Relaxed structures: Pnma LaGaO3(001) on R-3m NaInS2(10-14)

2 cells of LaGaO3(001) on 3 of NaInS2(10-14), with [010] along [20-2-1]; the film is strained by +4.0% and +1.7% in the plane and −1.9% along its normal. The learned potential PET-MAD placed the film on the substrate, for up to three pairs of terminations. DFT then relaxed up to 6 Å on each side of the interface, with the rest of the substrate held and the rest of the film rigid, and the same atoms of each slab alone.

The interface (28 Ga, 21 In, 28 La, 21 Na, 84 O and 42 S atoms), relaxed in r2SCAN+rVV10:
224
Lattice="0 7.9018 0 -11.4229 0 0 0 0 50.4" pbc="T T F"
S -9.515 6.941 6.695
S -5.707 6.941 6.695
S -1.899 6.941 6.695
Na -11.42 4.764 6.855
Na -7.612 4.764 6.855
Na -3.805 4.764 6.855
S -9.521 2.556 6.994
S -5.713 2.556 6.994
S -1.905 2.556 6.994
In -11.42 0.693 7.131
In -7.612 0.693 7.131
In -3.805 0.693 7.131
In -9.519 2.686 9.643
In -5.711 2.686 9.643
In -1.904 2.686 9.643
Na -9.519 6.601 9.604
Na -5.711 6.601 9.604
Na -1.904 6.601 9.604
S -7.615 0.837 9.666
S -3.807 0.837 9.666
S 0 0.837 9.666
S -7.615 4.488 9.735
S -3.808 4.488 9.735
S 0 4.488 9.735
S -9.519 2.686 12.302
S -5.711 2.686 12.302
S -1.904 2.686 12.302
Na -7.615 0.563 12.401
Na -3.808 0.563 12.401
Na 0 0.563 12.401
In -7.615 4.514 12.401
In -3.808 4.514 12.401
In 0 4.514 12.401
S -9.519 6.342 12.5
S -5.711 6.342 12.5
S -1.904 6.342 12.5
S -7.615 4.521 15.042
S -3.808 4.521 15.042
S 0 4.521 15.042
Na -9.519 2.398 15.141
Na -5.711 2.398 15.141
Na -1.904 2.398 15.141
In -9.519 6.348 15.141
In -5.711 6.348 15.141
In -1.904 6.348 15.141
S -7.615 0.275 15.24
S -3.808 0.275 15.24
S 0 0.275 15.24
S -9.519 6.355 17.782
S -5.711 6.355 17.782
S -1.904 6.355 17.782
In -7.615 0.281 17.881
In -3.808 0.281 17.881
In 0 0.281 17.881
Na -7.615 4.232 17.881
Na -3.808 4.232 17.881
Na 0 4.232 17.881
S -9.519 2.109 17.98
S -5.711 2.109 17.98
S -1.904 2.109 17.98
S -7.626 0.28 20.469
S -7.655 3.967 20.502
S -3.783 0.289 20.55
S -0.019 0.312 20.604
In -9.522 2.102 20.622
In -5.7 2.111 20.594
Na -9.564 6.082 20.644
Na -5.675 6.061 20.58
In -1.914 2.116 20.677
S -3.765 3.914 20.733
Na -1.916 6.059 20.831
S -0.025 3.914 20.873
In -7.588 4.106 22.988
S -5.817 2.173 23.164
Na -7.562 7.885 23.189
S -9.34 2.193 23.274
S -5.764 5.79 23.32
Na -3.965 0.058 23.407
In -3.942 3.97 23.409
In -11.379 3.967 23.534
S -9.421 5.815 23.482
Na -11.322 0.067 23.572
S -1.946 2.155 23.597
S -2.006 5.693 23.783
O -10.655 3.805 25.547
O -4.479 3.834 25.591
O -10.435 0.231 25.68
O -4.522 0.185 25.651
La -3.603 5.99 26.422
La -9.112 2.006 26.512
La -9.498 5.992 26.493
La -3.311 1.987 26.579
O -6.063 5.953 26.609
Ga -6.111 0.052 26.681
Ga -6.114 3.991 26.661
O -0.474 6.001 26.679
Ga -0.479 0.069 26.821
O -6.514 2.043 26.766
Ga -0.552 3.996 26.819
O -0.824 2.007 27.036
O -7.977 4.224 27.49
O -7.955 7.74 27.461
O -2.264 4.239 27.645
O -2.264 7.708 27.647
O -5.097 4.088 28.271
O -10.768 4.169 28.282
O -5.128 7.849 28.313
O -10.795 7.776 28.366
O -9.149 2.017 28.935
O -3.446 2.021 29.006
La -6.477 5.966 29.177
La -0.831 5.978 29.241
Ga -9.094 0.055 29.287
Ga -3.418 0.059 29.299
Ga -9.086 3.995 29.255
Ga -3.417 3.984 29.293
La -6.04 2.027 29.363
La -0.293 2.025 29.444
O -8.958 5.981 29.557
O -3.354 5.973 29.586
O -7.466 0.31 30.413
O -1.752 0.292 30.448
O -7.468 3.744 30.41
O -1.756 3.758 30.445
O -10.266 0.349 30.901
O -4.577 0.346 30.889
O -10.279 3.711 30.869
O -4.59 3.707 30.874
O -6.147 5.979 31.613
O -0.435 5.979 31.613
La -8.877 2.028 31.928
La -3.166 2.028 31.928
Ga -6.23 0.053 31.989
Ga -0.518 0.053 31.989
Ga -6.23 4.003 31.989
Ga -0.518 4.003 31.989
La -9.293 5.979 32.051
La -3.582 5.979 32.051
O -6.312 2.028 32.365
O -0.601 2.028 32.365
O -7.828 4.313 33.175
O -2.116 4.313 33.175
O -7.827 7.646 33.176
O -2.116 7.646 33.176
O -10.683 4.313 33.505
O -4.972 4.313 33.505
O -10.682 7.644 33.504
O -4.97 7.644 33.504
O -9.169 2.029 34.316
O -3.457 2.029 34.316
La -6.436 5.978 34.631
La -0.725 5.978 34.631
Ga -9.085 0.053 34.691
Ga -3.373 0.053 34.691
Ga -9.085 4.004 34.692
Ga -3.373 4.004 34.692
La -6.02 2.028 34.752
La -0.309 2.028 34.752
O -9.003 5.979 35.068
O -3.291 5.979 35.068
O -7.487 0.362 35.878
O -1.775 0.362 35.878
O -7.486 3.694 35.877
O -1.774 3.694 35.877
O -10.343 0.362 36.208
O -4.632 0.362 36.208
O -10.343 3.695 36.209
O -4.632 3.695 36.209
O -6.147 5.979 37.018
O -0.435 5.979 37.018
La -8.877 2.028 37.333
La -3.166 2.028 37.333
Ga -6.23 0.053 37.394
Ga -0.518 0.053 37.394
Ga -6.23 4.003 37.394
Ga -0.518 4.003 37.394
La -9.293 5.979 37.456
La -3.582 5.979 37.456
O -6.312 2.028 37.77
O -0.601 2.028 37.77
O -7.828 4.313 38.58
O -2.116 4.313 38.58
O -7.827 7.646 38.581
O -2.116 7.646 38.581
O -10.668 4.308 38.925
O -4.956 4.308 38.925
O -10.665 7.648 38.923
O -4.954 7.648 38.923
O -9.191 2.029 39.783
O -3.479 2.029 39.783
La -6.406 5.979 40.036
La -0.695 5.979 40.036
Ga -9.07 0.043 40.118
Ga -3.359 0.043 40.118
Ga -9.071 4.014 40.118
Ga -3.359 4.014 40.118
La -5.942 2.028 40.197
La -0.231 2.028 40.197
O -8.95 5.977 40.486
O -3.238 5.977 40.486
O -7.398 0.295 41.115
O -1.687 0.295 41.115
O -7.4 3.757 41.115
O -1.689 3.757 41.115
O -10.294 0.28 41.739
O -4.582 0.28 41.739
O -10.295 3.776 41.74
O -4.583 3.776 41.74
O -6.003 5.98 42.602
O -0.291 5.98 42.602
Ga -6.372 0.069 42.713
Ga -0.661 0.069 42.713
Ga -6.371 3.989 42.712
Ga -0.659 3.989 42.712
La -8.777 2.03 42.835
La -3.066 2.03 42.835
La -9.111 5.982 42.874
La -3.399 5.982 42.874
O -6.239 2.026 42.976
O -0.527 2.026 42.976
O -7.976 4.119 43.722
O -2.265 4.119 43.722
O -7.98 7.84 43.724
O -2.269 7.84 43.724

The strained slab of Pnma LaGaO3(001) alone (28 Ga, 28 La and 84 O atoms), relaxed in r2SCAN+rVV10:
140
Lattice="0 7.9018 0 -11.4229 0 0 0 0 32" pbc="T T F"
O -9.984 7.679 6.919
O -4.229 0.075 7.029
O -9.667 3.714 6.952
O -3.877 3.669 6.959
O -6.204 5.315 7.105
La -8.423 5.67 7.347
O -0.637 5.578 7.411
Ga -5.557 3.763 7.761
La -3.239 5.831 7.784
La -9.006 1.664 7.887
La -2.772 1.895 7.876
Ga -11.269 3.977 7.868
Ga -0.048 7.318 7.907
Ga -5.752 0.237 7.99
O -6.3 2.081 8.095
O -0.381 2.203 8.091
O -7.455 7.584 8.512
O -1.768 7.623 8.658
O -2.148 4.251 9.248
O -7.848 4.377 9.25
O -4.989 4.239 9.534
O -4.97 7.641 9.634
O -10.664 7.656 9.6
O -10.732 4.248 9.655
O -9.105 1.913 10.238
O -3.396 1.925 10.216
La -0.314 2.058 10.632
Ga -3.379 3.974 10.63
Ga -9.085 4.079 10.625
La -6.449 5.928 10.551
La -0.772 5.906 10.62
La -6.087 2.103 10.678
Ga -9.178 0.02 10.789
Ga -3.459 0.058 10.78
O -3.239 6.046 11.035
O -8.917 6.055 11.11
O -7.445 0.37 11.77
O -1.744 0.357 11.783
O -7.451 3.688 11.863
O -1.743 3.688 11.87
O -10.27 3.703 12.196
O -4.585 3.693 12.164
O -10.335 0.39 12.259
O -4.614 0.4 12.268
O -6.146 5.984 12.999
O -0.435 5.984 12.999
La -8.877 2.033 13.314
La -3.165 2.033 13.314
Ga -6.229 0.058 13.375
Ga -0.517 0.058 13.375
Ga -6.229 4.008 13.376
Ga -0.517 4.008 13.376
La -9.292 5.983 13.437
La -3.581 5.983 13.437
O -6.311 2.033 13.751
O -0.6 2.033 13.751
O -7.827 4.317 14.561
O -2.116 4.317 14.561
O -7.826 7.651 14.562
O -2.115 7.651 14.562
O -10.682 4.317 14.891
O -4.971 4.317 14.891
O -10.681 7.649 14.89
O -4.969 7.649 14.89
O -9.168 2.033 15.702
O -3.457 2.033 15.702
La -6.435 5.983 16.017
La -0.724 5.983 16.017
Ga -9.084 0.058 16.078
Ga -3.373 0.058 16.078
La -6.019 2.033 16.138
La -0.308 2.033 16.138
Ga -9.084 4.008 16.078
Ga -3.372 4.008 16.078
O -9.002 5.983 16.454
O -3.29 5.983 16.454
O -7.486 0.366 17.264
O -1.774 0.366 17.264
O -7.485 3.699 17.263
O -1.774 3.699 17.263
O -10.342 0.367 17.594
O -4.631 0.367 17.594
O -10.342 3.699 17.595
O -4.631 3.699 17.595
O -6.146 5.984 18.404
O -0.435 5.984 18.404
La -8.877 2.033 18.719
La -3.165 2.033 18.719
Ga -6.229 0.058 18.78
Ga -0.517 0.058 18.78
Ga -6.229 4.008 18.78
Ga -0.517 4.008 18.78
La -9.292 5.983 18.842
La -3.581 5.983 18.842
O -6.311 2.033 19.156
O -0.6 2.033 19.156
O -7.827 4.317 19.966
O -2.116 4.317 19.966
O -7.826 7.651 19.967
O -2.115 7.651 19.967
O -10.667 4.313 20.311
O -4.955 4.313 20.311
O -10.664 7.653 20.309
O -4.953 7.653 20.309
O -9.19 2.034 21.169
O -3.478 2.034 21.169
La -6.405 5.984 21.422
La -0.694 5.984 21.422
Ga -9.069 0.048 21.504
Ga -3.358 0.048 21.504
Ga -9.07 4.019 21.504
Ga -3.358 4.019 21.504
La -5.942 2.032 21.583
La -0.23 2.032 21.583
O -8.949 5.982 21.872
O -3.237 5.982 21.872
O -7.397 0.299 22.501
O -1.686 0.299 22.501
O -7.399 3.762 22.502
O -1.688 3.762 22.502
O -10.293 0.284 23.125
O -4.581 0.284 23.125
O -10.294 3.781 23.126
O -4.583 3.781 23.126
O -6.002 5.985 23.989
O -0.29 5.985 23.989
Ga -6.372 0.074 24.099
Ga -0.66 0.074 24.099
Ga -6.37 3.994 24.098
Ga -0.658 3.994 24.098
La -8.776 2.035 24.221
La -3.065 2.035 24.221
La -9.11 5.987 24.261
La -3.398 5.987 24.261
O -6.238 2.03 24.363
O -0.526 2.03 24.363
O -7.975 4.123 25.108
O -2.264 4.123 25.108
O -7.979 7.844 25.11
O -2.268 7.844 25.11

The interface (28 Ga, 21 In, 28 La, 21 Na, 84 O and 42 S atoms), relaxed in r2SCAN+rVV10:
224
Lattice="0 7.9018 0 -11.4229 0 0 0 0 51.2" pbc="T T F"
S -9.515 6.941 6.862
S -5.707 6.941 6.862
S -1.899 6.941 6.862
Na -11.42 4.764 7.022
Na -7.612 4.764 7.022
Na -3.805 4.764 7.022
S -9.521 2.556 7.161
S -5.713 2.556 7.161
S -1.905 2.556 7.161
In -11.42 0.693 7.297
In -7.612 0.693 7.297
In -3.805 0.693 7.297
S -7.615 0.837 9.833
S -3.807 0.837 9.833
S 0 0.837 9.833
In -9.519 2.686 9.81
In -5.711 2.686 9.81
In -1.904 2.686 9.81
Na -9.519 6.601 9.771
Na -5.711 6.601 9.771
Na -1.904 6.601 9.771
S -7.615 4.488 9.902
S -3.808 4.488 9.902
S 0 4.488 9.902
S -9.519 2.686 12.469
S -5.711 2.686 12.469
S -1.904 2.686 12.469
Na -7.615 0.563 12.568
Na -3.808 0.563 12.568
Na 0 0.563 12.568
In -7.615 4.514 12.568
In -3.808 4.514 12.568
In 0 4.514 12.568
S -9.519 6.342 12.667
S -5.711 6.342 12.667
S -1.904 6.342 12.667
S -7.615 4.521 15.209
S -3.808 4.521 15.209
S 0 4.521 15.209
Na -9.519 2.398 15.308
Na -5.711 2.398 15.308
Na -1.904 2.398 15.308
In -9.519 6.348 15.308
In -5.711 6.348 15.308
In -1.904 6.348 15.308
S -7.615 0.275 15.407
S -3.808 0.275 15.407
S 0 0.275 15.407
S -9.519 6.355 17.949
S -5.711 6.355 17.949
S -1.904 6.355 17.949
In -7.615 0.281 18.048
In -3.808 0.281 18.048
In 0 0.281 18.048
Na -7.615 4.232 18.048
Na -3.808 4.232 18.048
Na 0 4.232 18.048
S -9.519 2.109 18.147
S -5.711 2.109 18.147
S -1.904 2.109 18.147
S -11.409 0.306 20.716
S -7.642 0.295 20.709
S -3.81 0.29 20.681
Na -1.9 6.085 20.75
In -5.722 2.092 20.801
In -1.908 2.093 20.781
In -9.518 2.153 20.822
S -3.796 3.927 20.788
Na -5.714 6.077 20.792
S -7.61 3.935 20.86
S -0.016 3.932 20.915
Na -9.513 6.036 20.859
In -3.825 4.069 23.325
S -5.698 2.154 23.449
Na -7.721 0.031 23.495
S -9.53 2.219 23.535
S -1.992 2.166 23.468
In -7.534 4.02 23.499
S -1.905 5.864 23.506
Na -11.266 7.887 23.485
Na -3.834 0.021 23.584
In -0.031 4.011 23.563
S -5.655 5.798 23.577
S -9.459 5.706 23.808
O -0.773 3.893 25.602
O -7.242 3.979 25.723
O -3.421 0.005 25.899
O -9.108 0.222 26.016
O -3.795 4.053 26.314
La -2.13 5.921 26.417
La -2.505 2.064 26.62
Ga -5.592 4.306 26.555
La -8.364 6.004 26.724
O -11.177 6.27 26.711
O -5.816 6.16 26.811
La -7.903 1.983 26.902
Ga -4.994 7.804 26.871
Ga -10.711 0.125 26.956
O -5.585 1.642 27.003
Ga -11.157 3.791 27.05
O -11.357 1.856 27.23
O -9.561 4.125 27.92
O -1.554 7.608 28.2
O -7.323 7.656 28.214
O -6.344 3.961 28.313
O -1.126 4.238 28.289
O -4.431 7.683 28.67
O -10.102 7.77 28.715
O -2.984 2.241 28.985
O -8.458 2.032 29.302
La -5.851 5.996 29.547
La -0.042 6.046 29.52
La -5.42 1.971 29.558
Ga -2.784 7.745 29.583
Ga -8.43 0.016 29.667
La -11.105 1.896 29.718
Ga -8.401 3.894 29.7
Ga -2.543 3.906 29.708
O -8.38 5.789 29.939
O -2.711 5.775 29.976
O -6.793 0.241 30.84
O -1.07 0.246 30.806
O -1.154 3.505 30.918
O -6.909 3.593 30.926
O -9.793 3.611 31.059
O -4.033 3.61 31.066
O -9.604 0.241 31.232
O -3.836 0.247 31.191
O -11.208 5.885 31.972
O -5.496 5.885 31.972
La -8.227 1.934 32.287
La -2.515 1.934 32.287
Ga -11.29 3.91 32.348
Ga -5.579 3.91 32.348
Ga -11.29 7.861 32.348
Ga -5.579 7.861 32.348
La -8.643 5.886 32.41
La -2.931 5.886 32.41
O -11.373 1.935 32.724
O -5.662 1.935 32.724
O -7.177 4.218 33.535
O -1.465 4.218 33.535
O -7.177 7.552 33.534
O -1.466 7.552 33.534
O -10.031 4.22 33.863
O -4.32 4.22 33.863
O -10.033 7.552 33.864
O -4.321 7.552 33.864
O -8.518 1.934 34.675
O -2.807 1.934 34.675
La -5.785 5.886 34.989
La -0.074 5.886 34.989
La -11.081 1.935 35.111
La -5.37 1.935 35.111
Ga -8.434 3.91 35.05
Ga -2.723 3.91 35.05
Ga -8.434 7.861 35.051
Ga -2.723 7.861 35.051
O -8.352 5.886 35.427
O -2.641 5.886 35.427
O -6.835 0.268 36.235
O -1.124 0.268 36.235
O -6.836 3.601 36.237
O -1.125 3.601 36.237
O -9.693 0.268 36.568
O -3.981 0.268 36.568
O -9.693 3.6 36.566
O -3.981 3.6 36.566
O -11.208 5.885 37.377
O -5.496 5.885 37.377
La -8.227 1.934 37.692
La -2.515 1.934 37.692
Ga -11.29 3.91 37.752
Ga -5.579 3.91 37.752
La -8.643 5.886 37.815
La -2.931 5.886 37.815
Ga -11.29 7.861 37.753
Ga -5.579 7.861 37.753
O -11.373 1.935 38.128
O -5.662 1.935 38.128
O -7.177 4.218 38.94
O -1.465 4.218 38.94
O -7.177 7.552 38.939
O -1.466 7.552 38.939
O -9.995 4.257 39.193
O -4.284 4.257 39.193
O -10.088 7.517 39.381
O -4.376 7.517 39.381
O -8.634 1.827 40.094
O -2.923 1.827 40.094
Ga -8.491 3.922 40.444
Ga -2.78 3.922 40.444
Ga -8.372 7.854 40.39
Ga -2.66 7.854 40.39
La -11.202 1.985 40.506
La -5.491 1.985 40.506
La -5.744 5.791 40.565
La -0.032 5.791 40.565
O -8.362 5.989 40.924
O -2.65 5.989 40.924
O -7.074 3.564 41.597
O -1.363 3.564 41.597
O -6.783 0.264 41.658
O -1.072 0.264 41.658
O -9.929 3.623 41.687
O -4.218 3.623 41.687
O -9.714 0.256 42.703
O -4.003 0.256 42.703
O -5.818 5.656 43.041
O -0.107 5.656 43.041
Ga -11.421 0.414 43.331
Ga -5.709 0.414 43.331
La -8.188 2.2 43.258
La -2.476 2.2 43.258
Ga -10.753 4.013 43.338
Ga -5.042 4.013 43.338
La -8.2 6.204 43.355
La -2.488 6.204 43.355
O -5.779 2.338 43.656
O -0.067 2.338 43.656
O -9.11 4.177 44.223
O -3.398 4.177 44.223
O -7.173 0.106 44.356
O -1.461 0.106 44.356

The strained slab of Pnma LaGaO3(001) alone (28 Ga, 28 La and 84 O atoms), relaxed in r2SCAN+rVV10:
140
Lattice="0 7.9018 0 -11.4229 0 0 0 0 32" pbc="T T F"
O -3.948 7.686 6.704
O -7.801 3.675 6.846
O -9.781 7.782 6.782
O -2.084 3.483 6.861
O -11.199 5.296 7.314
O -5.229 5.388 7.276
La -8.396 1.574 7.712
Ga -0.433 3.657 7.713
Ga -6.158 3.875 7.72
La -8.947 5.625 7.671
Ga -5.425 7.239 7.66
La -3.155 1.638 7.774
La -2.829 5.595 7.75
Ga -11.179 0.078 7.914
O -5.571 2.137 8.032
O -11.064 2.007 8.101
O -7.154 7.438 8.167
O -1.442 7.576 8.528
O -1.215 4.111 9.383
O -4.045 4.215 9.378
O -6.916 4.279 9.384
O -4.423 7.552 9.387
O -9.825 4.228 9.495
O -10.086 7.571 9.488
O -8.385 1.788 10.114
O -2.877 1.827 10.194
La -5.494 2.033 10.518
La -0.03 5.861 10.53
La -11.044 2.093 10.602
Ga -2.679 3.85 10.598
Ga -8.354 4.029 10.617
La -5.581 5.828 10.585
Ga -8.507 7.864 10.712
Ga -2.777 7.875 10.672
O -2.544 5.996 10.948
O -8.225 6.01 11.02
O -6.761 0.305 11.709
O -1.052 0.33 11.699
O -6.875 3.588 11.875
O -1.159 3.582 11.883
O -9.668 3.628 12.126
O -3.993 3.669 12.096
O -3.944 0.236 12.187
O -9.661 0.312 12.192
O -11.196 5.907 12.947
O -5.485 5.907 12.947
La -8.215 1.956 13.262
La -2.504 1.956 13.262
Ga -11.279 3.931 13.323
Ga -5.567 3.931 13.323
Ga -11.279 7.883 13.323
Ga -5.567 7.883 13.323
La -8.631 5.907 13.385
La -2.92 5.907 13.385
O -11.361 1.956 13.698
O -5.65 1.956 13.698
O -7.165 4.24 14.51
O -1.454 4.24 14.51
O -7.166 7.574 14.509
O -1.454 7.574 14.509
O -10.02 4.242 14.837
O -4.308 4.242 14.837
O -10.021 7.573 14.839
O -4.31 7.573 14.839
O -8.507 1.955 15.649
O -2.795 1.955 15.649
Ga -8.423 3.931 16.025
Ga -2.711 3.931 16.025
La -5.774 5.908 15.964
La -0.062 5.908 15.964
Ga -8.422 7.882 16.026
Ga -2.711 7.882 16.026
La -11.07 1.956 16.086
La -5.358 1.956 16.086
O -8.341 5.907 16.402
O -2.629 5.907 16.402
O -6.824 0.29 17.21
O -1.112 0.29 17.21
O -6.825 3.623 17.212
O -1.113 3.623 17.212
O -9.681 0.29 17.543
O -3.97 0.29 17.543
O -9.681 3.622 17.541
O -3.97 3.622 17.541
O -11.196 5.907 18.352
O -5.485 5.907 18.352
La -8.215 1.956 18.667
La -2.504 1.956 18.667
Ga -11.279 3.931 18.727
Ga -5.567 3.931 18.727
Ga -11.279 7.883 18.728
Ga -5.567 7.883 18.728
La -8.631 5.907 18.79
La -2.92 5.907 18.79
O -11.361 1.956 19.103
O -5.65 1.956 19.103
O -7.165 4.24 19.915
O -1.454 4.24 19.915
O -7.166 7.574 19.914
O -1.454 7.574 19.914
O -9.983 4.278 20.168
O -4.272 4.278 20.168
O -10.076 7.539 20.356
O -4.365 7.539 20.356
O -8.623 1.849 21.069
O -2.911 1.849 21.069
Ga -8.48 3.944 21.419
Ga -2.768 3.944 21.419
Ga -8.36 7.876 21.365
Ga -2.649 7.876 21.365
La -11.19 2.006 21.481
La -5.479 2.006 21.481
La -5.732 5.813 21.54
La -0.021 5.813 21.54
O -8.35 6.01 21.899
O -2.639 6.01 21.899
O -6.772 0.285 22.633
O -1.06 0.285 22.633
O -7.063 3.585 22.572
O -1.351 3.585 22.572
O -9.917 3.644 22.662
O -4.206 3.644 22.662
O -9.702 0.278 23.678
O -3.991 0.278 23.678
O -5.807 5.678 24.016
O -0.095 5.678 24.016
La -8.176 2.222 24.233
La -2.465 2.222 24.233
Ga -11.409 0.436 24.306
Ga -5.698 0.436 24.306
Ga -10.742 4.034 24.313
Ga -5.03 4.034 24.313
La -8.188 6.226 24.33
La -2.477 6.226 24.33
O -5.767 2.36 24.631
O -0.056 2.36 24.631
O -9.098 4.198 25.198
O -3.387 4.198 25.198
O -7.161 0.128 25.33
O -1.45 0.128 25.33
